Relaxed structures: SrAgAsO4

In SrAgAsO4, a fraction x of the As atoms was replaced by P. Every composition used one cell of 14 atoms with 2 of these sites, and the atoms and the lattice relaxed.

SrAgAsO4 (Cmcm), relaxed in HSE06:
{"group": "Cmcm", "cell": {"a": 6.124, "b": 9.712, "c": 7.226}, "sites": [["Ag", "4c", 0, 0.3179, 0.75], ["As", "4c", 0, 0.3517, 0.25], ["O", "8f", 0, 0.2514, 0.0606], ["O", "8g", 0.2224, 0.4565, 0.25], ["Sr", "4a", 0, 0, 0]]}

Sr2Ag2AsPO8 (Amm2), relaxed in PBEsol:
{"group": "Amm2", "cell": {"a": 7.067, "b": 5.999, "c": 9.517}, "sites": [["Ag", "2a", 0, 0, 0.6841], ["Ag", "2b", 0.5, 0, 0.314], ["As", "2b", 0.5, 0, 0.6471], ["O", "4c", 0.1787, 0, 0.2584], ["O", "4c", 0.3046, 0, 0.75], ["O", "4d", 0, 0.21, 0.451], ["O", "4e", 0.5, 0.2273, 0.5383], ["P", "2a", 0, 0, 0.3532], ["Sr", "4c", 0.2434, 0, 0.0031]]}

SrAgPO4 (Cmcm), relaxed in HSE06:
{"group": "Cmcm", "cell": {"a": 5.879, "b": 9.436, "c": 7.188}, "sites": [["Ag", "4c", 0, 0.3177, 0.75], ["O", "8f", 0, 0.2562, 0.0755], ["O", "8g", 0.2135, 0.4474, 0.25], ["P", "4c", 0, 0.3497, 0.25], ["Sr", "4a", 0, 0, 0]]}
